Relaxed structures from a DFT study of Ca on Si's site in SiC (P63mc)

They can include metastable forms and reference structures, such as a clean host or a free molecule. Learned potentials proposed many of the starting structures, and made any amorphous part.

A periodic cell (C48CaSi47, atomic moments summing to 1.2 μB), relaxed in r2SCAN:
96
Lattice="0 0 10.0772 9.2335 5.3309 0 0 10.6619 0" pbc="T T T"
Si 3.088 5.324 0.008
Si 6.086 5.335 0
Si 1.588 7.937 0
Si 6.159 10.663 0.007
Si 7.67 13.254 0
C 1.547 2.667 1.89
C 0.009 5.327 1.884
C 3.085 5.33 1.89
C 6.163 5.327 1.891
C 1.549 7.994 1.891
C 4.625 7.996 1.884
C 7.702 7.995 1.891
C 3.089 10.659 1.889
C 6.165 10.659 1.89
C 4.625 13.326 1.885
C 7.702 13.322 1.891
C 0.007 10.659 2.262
Si 1.548 4.442 2.52
Si 4.614 4.435 2.521
Si 0.01 7.099 2.521
Si 3.092 7.101 2.52
Si 6.159 7.108 2.521
Si 4.627 9.772 2.518
Si 7.701 9.777 2.52
Si 3.083 12.436 2.519
Si 6.153 12.431 2.52
Si 0.012 1.811 2.57
Si 1.582 9.757 2.57
Si 7.668 15.081 2.581
C 1.544 4.444 4.409
C 4.616 4.433 4.408
C 0.007 7.106 4.414
C 3.092 7.099 4.408
C 6.163 7.102 4.414
C 4.628 9.766 4.408
C 7.7 9.778 4.408
C 3.08 12.434 4.414
C 6.154 12.431 4.408
C 0.005 1.795 4.463
C 1.563 9.758 4.464
C 7.682 15.089 4.467
Si 0.007 5.328 5.039
Si 3.083 5.325 5.034
Si 6.142 5.324 5.042
Si 1.559 7.979 5.041
Si 4.625 7.993 5.038
Si 7.695 8.01 5.041
Si 3.101 10.658 5.048
Si 6.16 10.658 5.034
Si 4.619 13.32 5.041
Si 7.689 13.306 5.042
Si 1.552 2.676 5.05
Si 0.008 10.659 5.071
C 1.548 2.677 6.917
C 0.005 5.326 6.926
C 3.083 5.322 6.917
C 6.134 5.321 6.913
C 1.564 7.973 6.91
C 4.622 7.992 6.926
C 7.692 8.017 6.91
C 3.101 10.654 6.915
C 6.157 10.659 6.917
C 4.619 13.323 6.928
C 7.682 13.303 6.912
C 0.003 10.656 6.997
Si 7.649 6.246 7.519
Si 0.008 8.82 7.516
Si 6.159 14.21 7.549
Si 0.009 3.547 7.553
Si 3.086 3.552 7.567
Si 1.551 6.202 7.556
Si 4.607 6.218 7.556
Si 3.085 8.887 7.552
Si 6.153 8.893 7.557
Si 4.627 11.548 7.566
Si 7.696 11.531 7.556
Si 1.595 11.574 7.579
C 7.363 6.418 9.326
C 0.015 8.486 9.325
C 3.079 8.894 9.449
C 1.766 11.674 9.373
C 6.175 14.219 9.449
C 0.014 3.54 9.451
C 3.113 3.589 9.459
C 1.562 6.172 9.45
C 4.575 6.235 9.45
C 6.131 8.919 9.452
C 7.694 11.495 9.451
C 4.67 11.555 9.458
Si 1.587 2.664 10.061
Si 0.012 5.311 10.073
Si 4.611 8.007 10.073
Si 7.672 8.056 10.076
Si 3.108 10.694 10.06
Si 4.621 13.324 10.073
Ca 9.152 15.936 10.053

A periodic cell (C92CaSi91, charge -2), relaxed in r2SCAN:
184
Lattice="1.5389 7.9964 10.0772 10.7724 7.9964 0 -9.2335 10.6619 0" pbc="T T T"
Si 0.001 5.323 0.003
Si -3.091 5.36 0.005
Si 3.093 5.359 0.008
Si -4.63 8.008 -0.001
Si -1.541 7.992 0.004
Si 1.526 7.997 0.005
Si 4.589 8.003 0.009
Si -3.051 10.65 0.007
Si 0.009 10.657 0.004
Si 3.079 10.658 0.005
Si 6.157 10.659 0
Si -4.612 13.332 0
Si -1.552 13.298 0.005
Si 4.635 13.304 0.007
C 1.539 2.668 1.891
C -0.001 5.331 1.893
C 3.079 5.341 1.897
C -4.621 8 1.89
C -1.54 7.996 1.894
C 1.535 7.997 1.893
C 4.61 7.996 1.897
C 7.694 7.994 1.887
C -6.154 10.663 1.892
C -3.071 10.655 1.897
C 0.005 10.661 1.893
C 3.08 10.662 1.894
C 6.16 10.66 1.893
C 9.233 10.662 1.889
C -4.617 13.324 1.893
C -1.547 13.319 1.894
C 1.54 13.328 1.889
C 4.626 13.323 1.896
C 7.692 13.335 1.893
C -3.076 15.991 1.887
C -0.001 15.989 1.889
C 3.079 15.991 1.89
C 1.54 18.657 2.196
Si -1.543 4.436 2.519
Si 1.54 4.438 2.522
Si -3.084 7.111 2.522
Si 0.001 7.107 2.528
Si 3.073 7.112 2.534
Si 6.161 7.108 2.516
Si -4.621 9.777 2.524
Si -1.535 9.773 2.526
Si 1.541 9.771 2.528
Si 4.621 9.773 2.522
Si 7.703 9.766 2.521
Si -6.163 12.436 2.523
Si -3.081 12.433 2.525
Si 0 12.442 2.516
Si 3.079 12.444 2.517
Si 6.16 12.435 2.526
Si -4.615 15.102 2.516
Si -1.534 15.103 2.518
Si 1.539 15.112 2.519
Si 4.612 15.106 2.521
Si 10.773 9.764 2.562
Si 0.009 17.772 2.559
Si 3.071 17.774 2.561
C 1.541 4.449 4.416
C 0 7.108 4.422
C 3.073 7.112 4.426
C -4.61 9.774 4.423
C -1.535 9.772 4.415
C 1.541 9.772 4.42
C 4.616 9.774 4.413
C 7.695 9.769 4.423
C -6.158 12.437 4.426
C -3.079 12.433 4.42
C 0.002 12.447 4.406
C 3.078 12.448 4.407
C 6.155 12.434 4.421
C 9.222 12.44 4.411
C -4.61 15.1 4.407
C -1.542 15.098 4.416
C 1.539 15.109 4.421
C 4.619 15.1 4.418
C 7.686 15.103 4.411
C -3.078 17.764 4.408
C -0.032 17.75 4.459
C 3.112 17.751 4.462
C 1.54 20.473 4.463
Si -0.009 5.326 5.034
Si -1.547 7.99 5.034
Si 4.623 7.992 5.033
Si -3.071 10.657 5.046
Si 0.003 10.672 5.032
Si 3.078 10.673 5.033
Si 6.155 10.656 5.047
Si -4.617 13.325 5.042
Si -1.54 13.326 5.04
Si 1.539 13.334 5.04
Si 4.617 13.328 5.042
Si 7.69 13.328 5.042
Si -6.147 15.991 5.033
Si -3.076 15.991 5.039
Si 6.153 15.994 5.043
Si 1.539 18.658 5.014
Si 1.536 7.997 5.082
Si 9.229 10.668 5.057
Si -0.008 15.987 5.055
Si 3.084 15.988 5.056
Si -1.547 18.652 5.056
Si 4.625 18.655 5.058
Si 3.079 21.336 5.06
C -3.071 10.659 6.935
C 0 10.686 6.899
C 3.079 10.687 6.9
C 6.151 10.66 6.937
C -4.61 13.322 6.929
C -1.54 13.331 6.927
C 1.54 13.333 6.929
C 4.617 13.333 6.929
C 7.686 13.324 6.931
C 10.752 13.31 6.902
C -6.134 15.979 6.902
C -3.073 15.992 6.927
C 0.001 15.986 6.941
C 3.074 15.988 6.942
C 6.148 15.997 6.93
C 9.212 15.979 6.901
C -4.597 18.65 6.901
C -1.54 18.658 6.94
C 1.543 18.658 6.925
C 4.625 18.662 6.944
C -0.01 21.319 6.941
C 3.085 21.328 6.947
C 1.539 7.995 6.983
Si -0.057 8.917 7.556
Si 3.134 8.919 7.558
Si 1.539 11.549 7.552
Si 7.69 11.547 7.569
Si -1.535 11.556 7.569
Si 4.614 11.557 7.57
Si -3.077 14.219 7.561
Si 0 14.213 7.565
Si 3.078 14.215 7.567
Si 6.153 14.222 7.563
Si 9.235 14.214 7.553
Si -7.695 16.813 7.558
Si -4.619 16.885 7.552
Si -1.538 16.88 7.564
Si 1.537 16.885 7.562
Si 4.61 16.882 7.567
Si 7.692 16.876 7.57
Si -3.075 19.543 7.575
Si 0.004 19.539 7.563
Si 3.079 19.547 7.564
Si 6.164 19.545 7.57
Si 1.533 22.206 7.573
Si 4.627 22.211 7.575
C 3.39 9.068 9.329
C 10.46 17.063 9.326
C 3.077 24.516 9.329
C 1.539 11.549 9.448
C 9.239 14.216 9.448
C -4.623 16.89 9.448
C -1.57 11.615 9.462
C 4.647 11.614 9.463
C -3.085 14.233 9.456
C 0.002 14.217 9.459
C 3.077 14.22 9.461
C 6.162 14.235 9.457
C -1.538 16.872 9.458
C 1.532 16.88 9.459
C 4.593 16.88 9.459
C 7.629 16.879 9.462
C -3.007 19.544 9.466
C 0.013 19.523 9.459
C 3.084 19.536 9.458
C 6.161 19.532 9.461
C -1.536 22.213 9.46
C 1.504 22.15 9.464
C 4.658 22.154 9.465
Ca 1.539 7.997 10.001
Si -0.046 10.684 10.058
Si 3.123 10.686 10.06
Si 7.703 13.333 10.075
Si 9.194 16.02 10.057
Si -4.576 18.69 10.061
Si 3.08 21.315 10.074
Si 1.543 23.935 10.059
Si 4.612 23.939 10.059

A periodic cell (C92CaSi91, atomic moments summing to 1.2 μB), relaxed in r2SCAN:
184
Lattice="1.5389 7.9964 10.0772 10.7724 7.9964 0 -9.2335 10.6619 0" pbc="T T T"
Si -1.579 2.724 0.013
Si 1.573 2.737 0.019
Si -0.002 5.337 0.007
Si 6.152 5.332 0.003
Si -3.088 5.362 0.007
Si 3.086 5.362 0.011
Si -4.619 8 0.006
Si -1.539 7.997 0.006
Si 1.527 7.999 0.006
Si 4.588 8 0.01
Si 7.628 7.999 0.012
Si -3.049 10.649 0.01
Si -6.078 10.66 0.022
Si 0.007 10.657 0.007
Si 3.077 10.658 0.004
Si 6.153 10.664 0.003
Si -4.607 13.332 0.005
Si -1.556 13.302 0.008
Si 1.54 13.313 0.001
Si 4.636 13.305 0.008
Si -0.035 15.93 0.017
Si 3.11 15.928 0.017
C 1.539 2.666 1.896
C 0 5.331 1.897
C 3.077 5.336 1.898
C -4.618 7.998 1.893
C -1.538 7.997 1.896
C 1.536 7.996 1.896
C 4.61 7.996 1.898
C 7.692 7.995 1.894
C -6.153 10.66 1.9
C -3.074 10.658 1.895
C 0.002 10.66 1.897
C 3.078 10.661 1.894
C 6.159 10.662 1.891
C 9.233 10.664 1.895
C -4.617 13.327 1.892
C -1.543 13.323 1.893
C 1.539 13.326 1.888
C 4.622 13.325 1.893
C 7.693 13.333 1.892
C -3.079 15.993 1.889
C -0.003 15.99 1.898
C 3.08 15.99 1.898
C 1.54 18.657 2.099
Si -1.543 4.441 2.524
Si 1.538 4.439 2.528
Si -3.081 7.109 2.524
Si 0.001 7.109 2.528
Si 3.073 7.111 2.531
Si 6.157 7.106 2.522
Si -4.615 9.773 2.53
Si -1.538 9.773 2.527
Si 1.54 9.771 2.527
Si 4.621 9.776 2.521
Si 7.696 9.771 2.524
Si -6.156 12.437 2.527
Si -3.079 12.436 2.525
Si 0.001 12.442 2.52
Si 3.079 12.442 2.518
Si 6.158 12.438 2.525
Si -4.614 15.103 2.52
Si -1.54 15.104 2.526
Si 1.538 15.105 2.524
Si 4.617 15.104 2.528
Si 0.015 17.778 2.55
Si 10.771 9.754 2.552
Si 3.063 17.777 2.554
C 1.54 4.443 4.418
C 0.002 7.11 4.428
C 3.074 7.11 4.43
C -4.612 9.773 4.422
C -1.537 9.774 4.418
C 1.54 9.772 4.427
C 4.618 9.775 4.413
C 7.695 9.768 4.421
C -6.159 12.436 4.423
C -3.078 12.436 4.418
C -0.001 12.446 4.411
C 3.076 12.447 4.409
C 6.155 12.436 4.419
C 9.225 12.438 4.413
C -4.614 15.099 4.41
C -1.542 15.102 4.418
C 1.538 15.109 4.421
C 4.618 15.103 4.419
C 7.689 15.103 4.413
C -3.078 17.766 4.411
C -0.02 17.756 4.447
C 1.537 20.46 4.449
C 3.102 17.756 4.45
Si -0.009 5.324 5.027
Si -1.549 7.993 5.029
Si 4.626 7.994 5.024
Si -3.077 10.661 5.044
Si 0 10.674 5.028
Si 3.081 10.675 5.024
Si 6.159 10.66 5.042
Si -4.618 13.322 5.041
Si -1.541 13.331 5.039
Si 1.538 13.334 5.038
Si 4.617 13.33 5.038
Si 7.691 13.327 5.04
Si -6.148 15.986 5.028
Si -3.078 15.991 5.037
Si 6.152 15.993 5.041
Si -1.539 18.65 5.048
Si 1.54 18.656 5.025
Si 1.539 7.997 5.067
Si 9.232 10.663 5.05
Si -0.005 15.993 5.051
Si 3.081 15.993 5.053
Si 4.62 18.653 5.055
Si 3.074 21.325 5.054
C -3.075 10.661 6.933
C -0.003 10.69 6.904
C 3.083 10.691 6.902
C 6.155 10.661 6.933
C -4.609 13.321 6.929
C -1.539 13.335 6.928
C 1.538 13.332 6.93
C 4.617 13.337 6.927
C 7.69 13.327 6.93
C 10.751 13.309 6.903
C -6.133 15.974 6.904
C -3.076 15.993 6.927
C -0.001 15.99 6.938
C 3.076 15.99 6.94
C 6.147 15.993 6.928
C 9.208 15.982 6.904
C -4.59 18.65 6.902
C -1.535 18.654 6.935
C 1.541 18.655 6.928
C 4.621 18.658 6.941
C -0.009 21.318 6.936
C 3.081 21.323 6.943
C 1.54 7.997 7.017
Si -0.073 8.927 7.524
Si 3.149 8.927 7.508
Si -7.695 16.796 7.52
Si 7.694 11.55 7.564
Si -1.545 11.565 7.561
Si 1.539 11.557 7.55
Si 4.625 11.567 7.557
Si -3.078 14.219 7.56
Si 0 14.219 7.564
Si 3.076 14.219 7.564
Si 6.154 14.221 7.561
Si 9.23 14.213 7.552
Si -4.614 16.88 7.55
Si -1.538 16.879 7.564
Si 1.537 16.881 7.563
Si 4.611 16.88 7.566
Si 7.679 16.881 7.562
Si -3.061 19.545 7.561
Si 0.004 19.54 7.562
Si 3.078 19.541 7.565
Si 6.157 19.543 7.566
Si 1.53 22.197 7.564
Si 4.626 22.197 7.564
C 3.432 9.092 9.329
C 10.436 17.076 9.335
C 3.078 24.482 9.335
C 1.538 11.55 9.451
C -1.568 11.606 9.455
C 4.648 11.601 9.455
C -3.084 14.229 9.455
C 0.001 14.219 9.46
C 3.075 14.219 9.46
C 6.158 14.229 9.457
C 9.235 14.216 9.45
C -4.623 16.888 9.451
C -1.541 16.875 9.46
C 1.533 16.881 9.46
C 4.597 16.88 9.461
C 7.638 16.883 9.457
C -3.019 19.548 9.456
C 0.01 19.532 9.458
C 3.08 19.536 9.459
C 6.159 19.536 9.459
C -1.537 22.214 9.457
C 1.512 22.16 9.457
C 4.646 22.159 9.457
Ca 1.551 8 9.886

A periodic cell (C92CaSi91, charge -1, atomic moments summing to 0.6 μB), relaxed in r2SCAN:
184
Lattice="1.5389 7.9964 10.0772 10.7724 7.9964 0 -9.2335 10.6619 0" pbc="T T T"
Si -1.571 2.748 0.015
Si 0.006 5.33 0.006
Si 6.159 5.327 0.001
Si -3.087 5.362 0.006
Si 3.094 5.355 0.01
Si -4.627 8.004 0
Si -1.538 7.994 0.005
Si 1.529 7.995 0.006
Si 4.588 7.997 0.01
Si 7.609 7.981 0.014
Si -3.054 10.65 0.007
Si 0.009 10.657 0.004
Si 3.078 10.658 0.005
Si 6.15 10.663 0.004
Si -4.612 13.326 0.002
Si -1.551 13.296 0.005
Si 4.632 13.305 0.007
C 1.541 2.666 1.893
C 0.002 5.329 1.895
C 3.081 5.338 1.899
C -4.62 7.997 1.891
C -1.538 7.993 1.895
C 1.538 7.995 1.894
C 4.613 7.995 1.897
C 7.696 7.991 1.894
C -6.153 10.66 1.893
C -3.072 10.655 1.896
C 0.005 10.659 1.894
C 3.08 10.659 1.894
C 6.161 10.659 1.892
C 9.236 10.661 1.895
C -4.617 13.323 1.893
C -1.544 13.319 1.893
C 1.541 13.327 1.888
C 4.625 13.321 1.895
C 7.694 13.33 1.892
C -3.075 15.99 1.888
C 0 15.988 1.891
C 3.08 15.99 1.892
C 1.539 18.657 2.15
Si -1.54 4.442 2.526
Si 1.543 4.435 2.525
Si -3.084 7.109 2.519
Si 0.002 7.107 2.528
Si 3.074 7.109 2.535
Si 6.157 7.102 2.525
Si -4.621 9.775 2.522
Si -1.537 9.772 2.522
Si 1.541 9.77 2.527
Si 4.62 9.773 2.524
Si 7.699 9.768 2.527
Si -6.16 12.432 2.524
Si -3.08 12.433 2.523
Si 0.002 12.442 2.515
Si 3.079 12.442 2.518
Si 6.158 12.436 2.526
Si -4.614 15.099 2.519
Si -1.533 15.101 2.52
Si 1.542 15.109 2.52
Si 4.612 15.104 2.52
Si 3.069 17.774 2.549
Si 10.781 9.757 2.561
Si 0.018 17.767 2.559
C 1.541 4.445 4.417
C 0.001 7.108 4.424
C 3.073 7.111 4.43
C -4.612 9.772 4.42
C -1.537 9.772 4.413
C 1.54 9.77 4.423
C 4.618 9.774 4.415
C 7.696 9.768 4.423
C -6.158 12.436 4.425
C -3.078 12.435 4.418
C 0.001 12.447 4.406
C 3.077 12.445 4.409
C 6.155 12.433 4.42
C 9.224 12.438 4.414
C -4.612 15.099 4.409
C -1.541 15.1 4.416
C 1.539 15.108 4.421
C 4.617 15.099 4.417
C 7.685 15.1 4.409
C -3.079 17.765 4.412
C -0.026 17.753 4.455
C 3.105 17.754 4.453
C 1.539 20.466 4.458
Si -0.007 5.324 5.035
Si -1.551 7.99 5.022
Si 4.622 7.993 5.037
Si -3.077 10.659 5.039
Si 0.001 10.674 5.021
Si 3.079 10.671 5.034
Si 6.156 10.656 5.048
Si -4.618 13.323 5.042
Si -1.541 13.329 5.036
Si 1.54 13.334 5.038
Si 4.616 13.327 5.041
Si 7.69 13.325 5.042
Si -6.148 15.987 5.036
Si -3.077 15.989 5.04
Si 6.15 15.992 5.038
Si 1.541 18.656 5.022
Si 1.537 7.996 5.075
Si 9.232 10.664 5.057
Si -0.006 15.989 5.054
Si 3.083 15.991 5.052
Si -1.543 18.65 5.056
Si 4.621 18.654 5.055
Si 3.078 21.331 5.06
C -3.075 10.661 6.93
C -0.005 10.691 6.896
C 3.079 10.684 6.904
C 6.152 10.659 6.937
C -4.611 13.323 6.93
C -1.539 13.335 6.925
C 1.539 13.33 6.929
C 4.617 13.332 6.929
C 7.688 13.325 6.931
C 10.753 13.312 6.906
C -6.137 15.98 6.905
C -3.075 15.992 6.928
C 0 15.987 6.941
C 3.075 15.987 6.94
C 6.146 15.994 6.927
C 9.204 15.982 6.897
C -4.6 18.65 6.905
C -1.54 18.656 6.939
C 1.542 18.657 6.928
C 4.623 18.66 6.942
C -0.01 21.318 6.94
C 3.084 21.327 6.947
C 1.534 7.997 6.999
Si -0.059 8.918 7.489
Si 1.543 11.552 7.55
Si 9.234 14.209 7.55
Si 3.139 8.921 7.565
Si 7.69 11.545 7.568
Si -1.544 11.565 7.553
Si 4.617 11.557 7.569
Si -3.079 14.22 7.56
Si 0.001 14.216 7.564
Si 3.079 14.215 7.565
Si 6.153 14.219 7.561
Si -7.695 16.805 7.564
Si -4.619 16.884 7.556
Si -1.539 16.879 7.565
Si 1.538 16.883 7.562
Si 4.61 16.881 7.564
Si 7.679 16.88 7.554
Si -3.074 19.541 7.576
Si 0.003 19.538 7.564
Si 3.078 19.545 7.565
Si 6.159 19.546 7.567
Si 1.532 22.203 7.572
Si 4.626 22.209 7.574
C 3.364 9.047 9.348
C 10.375 17.112 9.305
C 3.081 24.544 9.347
C 1.545 11.547 9.45
C 9.243 14.212 9.449
C -1.57 11.6 9.451
C 4.647 11.608 9.463
C -3.081 14.225 9.455
C 0.005 14.215 9.459
C 3.08 14.217 9.461
C 6.165 14.232 9.457
C -4.619 16.885 9.451
C -1.537 16.87 9.46
C 1.536 16.878 9.459
C 4.6 16.879 9.459
C 7.64 16.885 9.452
C -3.014 19.54 9.466
C 0.012 19.523 9.459
C 3.084 19.537 9.459
C 6.162 19.532 9.46
C -1.536 22.21 9.46
C 1.506 22.153 9.463
C 4.656 22.16 9.464
Ca 1.456 8.041 9.95
Si 3.13 10.68 10.07
Si -4.58 18.68 10.069
Si 3.083 21.316 10.075
Si 1.549 23.93 10.068
Si 4.618 23.946 10.067

A periodic cell (C92CaSi91, charge +1, atomic moments summing to 1.8 μB), relaxed in r2SCAN:
184
Lattice="1.5389 7.9964 10.0772 10.7724 7.9964 0 -9.2335 10.6619 0" pbc="T T T"
Si -1.575 2.734 0.012
Si 1.573 2.74 0.013
Si -0.001 5.341 0.007
Si 6.147 5.33 0.004
Si -3.085 5.361 0.008
Si 3.085 5.362 0.011
Si -4.614 7.998 0.006
Si -1.538 7.997 0.006
Si 1.529 8 0.006
Si 4.587 7.999 0.01
Si 7.619 7.991 0.012
Si -3.05 10.649 0.01
Si -6.076 10.658 0.016
Si 0.006 10.657 0.007
Si 3.077 10.659 0.005
Si 6.15 10.665 0.004
Si -4.607 13.333 0.006
Si -1.557 13.302 0.008
Si 1.54 13.311 0.002
Si 4.638 13.306 0.009
Si -0.043 15.928 0.015
Si 3.119 15.927 0.015
C 1.541 2.669 1.895
C 0 5.333 1.897
C 3.078 5.337 1.898
C -4.617 7.997 1.893
C -1.538 7.997 1.895
C 1.537 7.997 1.895
C 4.61 7.997 1.897
C 7.689 7.995 1.894
C -6.15 10.661 1.898
C -3.073 10.659 1.894
C 0.002 10.661 1.896
C 3.079 10.662 1.894
C 6.159 10.662 1.891
C 9.231 10.667 1.895
C -4.618 13.327 1.892
C -1.544 13.322 1.893
C 1.539 13.327 1.888
C 4.623 13.324 1.893
C 7.693 13.333 1.892
C -3.08 15.992 1.89
C -0.004 15.986 1.897
C 3.081 15.986 1.897
C 1.539 18.657 2.211
Si 1.54 4.45 2.529
Si -1.544 4.452 2.526
Si -3.078 7.11 2.525
Si 0.002 7.112 2.527
Si 3.072 7.113 2.531
Si 6.146 7.103 2.524
Si -4.606 9.77 2.531
Si -1.536 9.774 2.526
Si 1.541 9.772 2.525
Si 4.619 9.776 2.522
Si 7.69 9.774 2.529
Si -6.151 12.441 2.53
Si -3.079 12.435 2.526
Si 0 12.44 2.52
Si 3.08 12.441 2.519
Si 6.159 12.438 2.526
Si -4.617 15.103 2.522
Si -1.548 15.096 2.528
Si 1.538 15.097 2.528
Si 4.625 15.097 2.529
Si 10.772 9.811 2.566
Si -0.033 17.749 2.566
Si 3.111 17.749 2.567
C 1.54 4.444 4.418
C 0.001 7.11 4.427
C 3.074 7.11 4.429
C -4.613 9.774 4.421
C -1.537 9.774 4.417
C 1.539 9.772 4.425
C 4.617 9.775 4.414
C 7.694 9.77 4.422
C -6.157 12.438 4.423
C -3.078 12.436 4.418
C -0.001 12.444 4.41
C 3.077 12.446 4.41
C 6.155 12.438 4.419
C 9.225 12.439 4.414
C -4.613 15.101 4.412
C -1.542 15.101 4.418
C 1.538 15.106 4.421
C 4.617 15.102 4.419
C 7.689 15.104 4.414
C -3.078 17.767 4.412
C -0.016 17.759 4.455
C 3.096 17.759 4.456
C 1.538 20.454 4.456
Si -0.008 5.326 5.029
Si -1.548 7.994 5.028
Si 4.623 7.995 5.026
Si -3.075 10.662 5.043
Si 0 10.672 5.027
Si 3.079 10.674 5.025
Si 6.154 10.663 5.043
Si -4.613 13.325 5.042
Si -1.54 13.327 5.04
Si 1.538 13.328 5.039
Si 4.616 13.328 5.04
Si 7.689 13.329 5.042
Si -6.147 15.989 5.028
Si -3.078 15.991 5.04
Si 6.153 15.993 5.043
Si 1.54 18.656 5.045
Si 1.538 7.998 5.06
Si 9.223 10.668 5.054
Si -0.005 15.982 5.055
Si 3.08 15.982 5.056
Si -1.548 18.656 5.053
Si 4.628 18.659 5.057
Si 3.083 21.331 5.057
C -3.076 10.662 6.932
C -0.003 10.687 6.907
C 3.082 10.688 6.905
C 6.155 10.663 6.933
C -4.609 13.322 6.929
C -1.539 13.335 6.928
C 1.538 13.332 6.93
C 4.616 13.336 6.928
C 7.69 13.327 6.931
C 10.753 13.311 6.907
C -6.135 15.976 6.907
C -3.075 15.993 6.928
C 0 15.991 6.938
C 3.076 15.991 6.939
C 6.147 15.993 6.928
C 9.21 15.984 6.907
C -4.593 18.651 6.905
C -1.536 18.655 6.935
C 1.541 18.656 6.933
C 4.62 18.658 6.939
C -0.008 21.319 6.936
C 3.081 21.323 6.942
C 1.54 7.996 7.011
Si -0.063 8.921 7.515
Si 3.141 8.923 7.51
Si 1.539 11.557 7.548
Si 9.229 14.213 7.55
Si -7.694 16.808 7.516
Si -4.612 16.88 7.549
Si -1.546 11.564 7.557
Si 4.624 11.567 7.556
Si 7.693 11.552 7.565
Si -3.077 14.219 7.56
Si 0 14.217 7.565
Si 3.076 14.217 7.565
Si 6.153 14.221 7.562
Si -1.538 16.879 7.565
Si 1.537 16.88 7.566
Si 4.612 16.881 7.566
Si 7.678 16.882 7.558
Si -3.064 19.548 7.561
Si 0.003 19.541 7.564
Si 3.079 19.542 7.567
Si 6.158 19.545 7.566
Si 1.531 22.199 7.562
Si 4.628 22.199 7.561
C 3.413 9.08 9.337
C 10.444 17.071 9.34
C 3.077 24.496 9.342
C -1.568 11.599 9.454
C 1.538 11.552 9.451
C 4.647 11.598 9.455
C -3.082 14.227 9.455
C 0.002 14.219 9.46
C 3.076 14.22 9.461
C 6.158 14.229 9.457
C 9.234 14.215 9.451
C -4.62 16.886 9.451
C -1.54 16.876 9.459
C 1.534 16.881 9.46
C 4.6 16.881 9.46
C 7.643 16.885 9.455
C -3.022 19.55 9.457
C 0.009 19.534 9.457
C 3.081 19.537 9.459
C 6.158 19.538 9.458
C -1.537 22.215 9.458
C 1.516 22.163 9.456
C 4.642 22.163 9.456
Ca 1.546 8 9.972

A periodic cell (C48CaSi47, charge -1, atomic moments summing to 0.6 μB), relaxed in r2SCAN:
96
Lattice="0 0 10.0772 9.2335 5.3309 0 0 10.6619 0" pbc="T T T"
Si 3.081 5.325 0.012
Si 6.07 5.324 0.013
Si 4.598 8.005 -0.001
Si 7.67 8.076 0.014
Si 6.163 10.664 0.014
Si 4.63 13.321 -0.001
C 1.544 2.663 1.893
C 0.004 5.328 1.887
C 3.082 5.328 1.897
C 6.158 5.327 1.897
C 1.544 7.993 1.891
C 4.618 7.995 1.887
C 7.7 7.996 1.896
C 3.081 10.659 1.893
C 6.158 10.656 1.897
C 4.622 13.323 1.888
C 7.697 13.323 1.893
C 0.001 10.66 2.137
Si 1.54 4.437 2.518
Si 4.614 4.433 2.522
Si 0.004 7.109 2.518
Si 3.076 7.105 2.519
Si 6.155 7.106 2.518
Si 1.524 9.778 2.548
Si 4.613 9.771 2.519
Si 7.698 9.777 2.523
Si 3.077 12.431 2.519
Si 6.159 12.436 2.519
Si 0.009 1.755 2.557
Si 7.715 15.104 2.559
C 4.606 4.433 4.41
C 1.538 4.451 4.409
C 0 7.111 4.416
C 3.088 7.101 4.41
C 6.16 7.104 4.413
C 4.625 9.766 4.409
C 7.696 9.785 4.411
C 3.074 12.434 4.417
C 6.146 12.433 4.41
C 0 1.805 4.457
C 1.562 9.757 4.456
C 7.669 15.088 4.458
Si 1.54 2.681 5.045
Si 0.003 5.338 5.041
Si 3.076 5.329 5.036
Si 6.14 5.319 5.034
Si 1.553 7.989 5.043
Si 4.621 7.994 5.037
Si 7.697 8.015 5.033
Si 3.09 10.651 5.044
Si 6.154 10.663 5.037
Si 4.611 13.32 5.043
Si 7.682 13.318 5.044
Si 0.001 10.661 5.051
C 1.545 2.688 6.913
C 0 5.333 6.93
C 3.075 5.327 6.921
C 6.123 5.323 6.907
C 1.556 7.978 6.91
C 4.617 7.995 6.927
C 7.684 8.028 6.905
C 3.098 10.653 6.912
C 6.154 10.663 6.922
C 4.613 13.323 6.933
C 7.678 13.307 6.913
C 9.229 5.332 6.993
Si 7.637 6.253 7.49
Si 1.599 0.923 7.567
Si 0.006 3.554 7.553
Si 3.083 3.558 7.571
Si 1.544 6.214 7.57
Si 4.6 6.221 7.558
Si 0.002 8.815 7.561
Si 3.074 8.886 7.557
Si 6.147 8.897 7.556
Si 4.621 11.548 7.571
Si 7.693 11.542 7.57
Si 6.159 14.211 7.552
C 7.303 6.452 9.306
C 0.011 8.556 9.347
C 1.816 11.704 9.35
C 0.012 3.544 9.451
C 3.122 3.591 9.464
C 1.571 6.17 9.461
C 4.566 6.237 9.454
C 3.074 8.889 9.45
C 6.124 8.917 9.452
C 4.671 11.549 9.463
C 7.684 11.495 9.462
C 6.178 14.219 9.45
Ca 9.145 5.371 9.943
Si 1.596 2.673 10.067
Si 0.012 5.324 10.075
Si 1.542 7.953 10.067
Si 3.106 10.686 10.067
Si 7.712 13.272 10.069
